Relaxed surfaces of Zr2Si (I4/mcm)

Miller indices refer to the conventional cell with roughly a = 6.6 Å, c = 5.3 Å. A slab's termination, or an adsorbate's site, needn't be the most stable one. Unless it was free, the lattice is the bulk crystal's, which may come from another functional.

A (213) slab (14 Si and 28 Zr atoms), relaxed in r2SCAN:
42
Lattice="5.3838 0 0 1.3033 14.249 0 0 0 24.8615" pbc="T T F"
Si 1.857 0.539 7.588
Zr 4.621 1.366 7.762
Zr 1.838 12.458 7.93
Zr 3.307 7.569 8.116
Zr 4.666 4.431 8.223
Si 1.956 5.222 8.247
Si 1.985 9.835 8.87
Zr 4.653 10.613 9.222
Zr 2.037 2.672 9.333
Zr 5.958 7.393 9.399
Zr 4.685 13.553 9.61
Si 0.689 0.214 9.78
Si 0.674 4.831 10.565
Zr 3.369 5.684 10.683
Zr 4.641 2.404 10.839
Zr 2.062 11.877 10.888
Zr 3.351 8.609 11.107
Si 6.037 9.443 11.331
Si 6.027 14.066 12.053
Zr 2.044 0.686 12.19
Zr 4.628 11.627 12.36
Zr 0.756 6.874 12.502
Zr 2.037 3.566 12.672
Si 4.741 4.435 12.809
Si 4.731 9.058 13.53
Zr 2.033 9.892 13.754
Zr 4.824 1.848 14.022
Zr 3.322 6.624 13.973
Zr 2.015 12.817 14.179
Si 4.71 13.67 14.297
Si 3.391 4.038 15.081
Zr 0.698 4.948 15.251
Zr 2.043 1.58 15.528
Zr 4.809 11.108 15.462
Zr 0.73 7.888 15.639
Si 3.399 8.666 15.992
Si 3.428 13.279 16.614
Zr 6.102 14.07 16.638
Zr 2.076 10.932 16.745
Zr 3.546 6.043 16.931
Zr 4.844 2.886 17.099
Si 2.224 3.713 17.273

A (431) slab (16 Si and 32 Zr atoms), relaxed in r2SCAN:
48
Lattice="5.3838 0 0 1.6442 16.8095 0 0 0 25.0239" pbc="T T F"
Zr 3.444 0.334 7.63
Si 3.732 14.752 7.783
Zr 3.448 6.91 8.028
Si 0.777 0.089 8.286
Zr 6.059 8.136 8.391
Zr 6.367 14.565 8.536
Zr 0.714 5.034 8.752
Si 4.738 2.461 8.905
Zr 6.339 11.245 9.258
Si 3.399 4.634 9.556
Zr 3.572 12.628 9.557
Zr 2.044 2.16 9.691
Zr 3.496 9.325 10.034
Si 2.093 6.874 10.353
Zr 3.763 15.655 10.407
Zr 4.678 0.261 10.695
Si 6.194 9.054 10.982
Zr 4.784 6.618 11.084
Zr 6.327 13.684 11.365
Zr 4.808 3.293 11.586
Si 4.897 11.254 11.611
Zr 2.009 4.666 12.015
Si 3.628 13.477 12.222
Zr 2.207 11.027 12.403
Zr 2.043 1.354 12.62
Si 2.267 15.713 12.802
Zr 2.241 7.714 13.009
Si 4.738 1.127 13.413
Zr 4.827 9.087 13.438
Zr 4.952 15.506 13.659
Zr 4.851 5.762 13.94
Si 3.441 3.326 14.041
Zr 4.957 12.119 14.329
Zr 2.132 13.535 14.617
Si 2.158 5.506 14.671
Zr 0.755 3.055 14.989
Zr 2.207 10.22 15.333
Si 0.852 7.747 15.468
Zr 2.323 16.562 15.466
Zr 3.295 1.136 15.766
Si 4.897 9.92 16.118
Zr 3.537 7.347 16.272
Zr 4.911 14.625 16.488
Zr 3.576 4.244 16.632
Si 3.474 12.292 16.738
Zr 0.803 5.47 16.996
Si 2.163 14.438 17.241
Zr 6.191 12.046 17.394

A (312) slab (14 Si and 28 Zr atoms), relaxed in r2SCAN:
42
Lattice="5.3838 0 0 0.1704 13.1516 0 0 0 26.0782" pbc="T T F"
Zr 3.402 3.219 7.64
Zr 0.798 5.266 7.762
Si 0.681 2.548 8.114
Si 3.532 9.052 8.171
Zr 3.423 6.288 8.676
Zr 0.77 8.511 8.728
Zr 4.835 11.366 9.167
Zr 2.003 0.396 9.331
Si 2.176 10.696 9.664
Si 4.793 4.126 9.808
Zr 4.623 1.355 10.26
Zr 2.102 3.539 10.359
Zr 0.782 6.38 10.783
Zr 3.553 8.55 10.908
Si 3.479 5.767 11.418
Si 0.805 12.333 11.413
Zr 0.743 9.571 11.865
Zr 3.497 11.733 11.972
Zr 2.038 1.403 12.422
Zr 4.839 3.581 12.546
Si 4.73 0.793 13.026
Si 2.128 7.401 13.052
Zr 2.019 4.612 13.532
Zr 4.819 6.79 13.656
Zr 3.531 9.612 14.106
Zr 0.901 11.774 14.213
Si 3.378 2.426 14.66
Si 0.839 9.012 14.666
Zr 3.475 12.795 15.17
Zr 0.691 1.814 15.295
Zr 4.755 4.655 15.719
Zr 2.235 6.838 15.818
Si 2.065 4.067 16.27
Si 4.852 10.649 16.414
Zr 4.854 7.798 16.747
Zr 2.193 9.979 16.911
Zr 3.435 1.905 17.403
Zr 0.875 12.834 17.35
Si 3.496 12.293 17.907
Si 0.793 5.645 17.964
Zr 0.676 2.928 18.316
Zr 3.456 4.974 18.438

A (213) slab (14 Si and 28 Zr atoms), relaxed in r2SCAN:
42
Lattice="5.3838 0 0 1.3033 14.249 0 0 0 25.537" pbc="T T F"
Zr 1.985 2.519 7.69
Si 0.628 0.163 7.854
Zr 4.624 13.644 7.868
Si 0.662 4.764 8.522
Zr 3.374 5.533 8.77
Zr 4.63 2.343 8.985
Zr 1.989 11.9 9.128
Zr 3.384 8.677 9.3
Si 6.056 9.449 9.33
Si 6.046 14.069 10.171
Zr 2.054 0.648 10.283
Zr 0.75 6.887 10.353
Zr 4.628 11.655 10.445
Zr 2.078 3.578 10.702
Si 4.77 4.434 10.86
Si 4.77 9.074 11.643
Zr 2.088 9.938 11.76
Zr 3.345 6.651 11.88
Zr 4.831 1.877 12.062
Zr 2.026 12.831 12.281
Si 4.726 13.674 12.426
Si 3.434 4.08 13.111
Zr 0.751 4.924 13.256
Zr 2.026 1.629 13.475
Zr 4.816 11.103 13.657
Zr 6.073 7.816 13.777
Si 3.391 8.681 13.894
Si 3.391 13.321 14.677
Zr 6.083 14.176 14.835
Zr 3.533 6.099 15.092
Zr 2.027 10.867 15.184
Zr 4.803 2.857 15.254
Si 2.115 3.686 15.366
Si 2.105 8.306 16.207
Zr 4.777 9.077 16.237
Zr 0.788 5.854 16.409
Zr 2.228 1.163 16.552
Zr 4.787 12.222 16.767
Si 2.116 12.991 17.015
Si 0.846 3.342 17.683
Zr 3.537 4.11 17.669
Zr 4.873 0.986 17.847

A (114) slab (16 Si and 32 Zr atoms), relaxed in r2SCAN:
48
Lattice="9.3741 0 0 -4.687 9.7412 0 0 0 25.1965" pbc="T T F"
Si 4.659 8.765 7.684
Zr 7.003 2.965 7.952
Zr 3.96 1.499 8.239
Zr 0.82 1.534 8.256
Zr 7.004 0.124 8.63
Si -0.022 4.175 8.741
Si 4.71 4.118 8.761
Zr -2.355 8.281 9.034
Zr 3.903 6.738 9.379
Zr 0.795 6.763 9.448
Zr -2.347 5.336 9.884
Si -0.004 9.351 10.046
Zr 2.348 3.711 10.15
Si 4.687 9.363 10.057
Zr -0.858 2.227 10.659
Zr 5.567 2.226 10.698
Zr 2.342 0.843 11.028
Si 0.001 4.854 11.313
Si 4.684 4.852 11.326
Zr 2.348 8.891 11.51
Zr -0.868 7.458 11.931
Zr 5.548 7.466 11.915
Zr 2.34 6.04 12.315
Si 4.676 0.347 12.578
Si 0.011 0.373 12.618
Zr 7.034 4.422 12.881
Zr 0.868 3.003 13.266
Zr 3.826 2.995 13.281
Zr 7.026 1.57 13.686
Si -0.001 5.607 13.883
Si 4.69 5.609 13.87
Zr -2.342 9.619 14.168
Zr 0.858 8.234 14.538
Zr 3.807 8.236 14.499
Zr -2.348 6.75 15.047
Si 4.687 1.099 15.139
Si 0.004 1.11 15.15
Zr 2.347 5.125 15.313
Zr -0.795 3.699 15.749
Zr 5.471 3.723 15.818
Zr 2.355 2.18 16.162
Si 4.664 6.343 16.436
Si 0.022 6.286 16.455
Zr 7.057 0.596 16.566
Zr -0.82 8.927 16.941
Zr -3.96 8.962 16.957
Zr 2.371 7.496 17.245
Si 4.715 1.697 17.512

A (323) slab (16 Si and 32 Zr atoms), relaxed in r2SCAN:
48
Lattice="8.4855 0 0 0.9351 10.7696 0 0 0 24.6478" pbc="T T F"
Si 5.151 2.66 7.606
Zr 7.539 3.834 7.698
Zr 6.018 8.756 7.853
Zr 6.738 0.469 8.174
Si 7.647 6.529 8.158
Zr 5.095 5.425 8.27
Zr 3.457 0.707 8.741
Si 1.799 10.409 8.787
Zr 1.732 5.656 9.025
Si 3.463 3.431 9.332
Zr 3.476 8.166 9.357
Zr 0.823 2.359 9.576
Zr 8.626 8.462 9.923
Si 6.031 7.292 10.144
Zr 6.048 2.631 10.244
Zr 7.662 5.068 10.606
Si 7.698 0.397 10.756
Zr 6.031 10.052 10.755
Zr 4.342 5.36 11.279
Si 1.746 4.258 11.406
Zr 2.731 10.362 11.498
Zr 3.393 2.012 11.829
Zr 1.75 7.005 12.013
Si 4.37 8.101 11.991
Zr 8.606 2.295 12.635
Si 5.985 1.199 12.656
Zr 6.963 7.288 12.819
Si 8.61 5.042 13.242
Zr 8.56 9.707 13.15
Zr 6.014 3.94 13.368
Si 2.658 8.903 13.892
Zr 5.259 10.018 13.893
Zr 2.693 4.232 14.041
Zr 4.307 6.669 14.404
Si 4.325 2.008 14.504
Zr 1.73 0.838 14.725
Zr 1.047 6.941 15.072
Zr 6.879 1.134 15.291
Si 6.893 5.87 15.316
Zr 8.624 3.644 15.623
Zr 6.898 8.593 15.907
Si 1.006 9.661 15.861
Zr 5.26 3.875 16.378
Si 2.709 2.771 16.49
Zr 3.618 8.832 16.474
Zr 4.338 0.544 16.794
Zr 2.817 5.467 16.95
Si 5.205 6.64 17.041
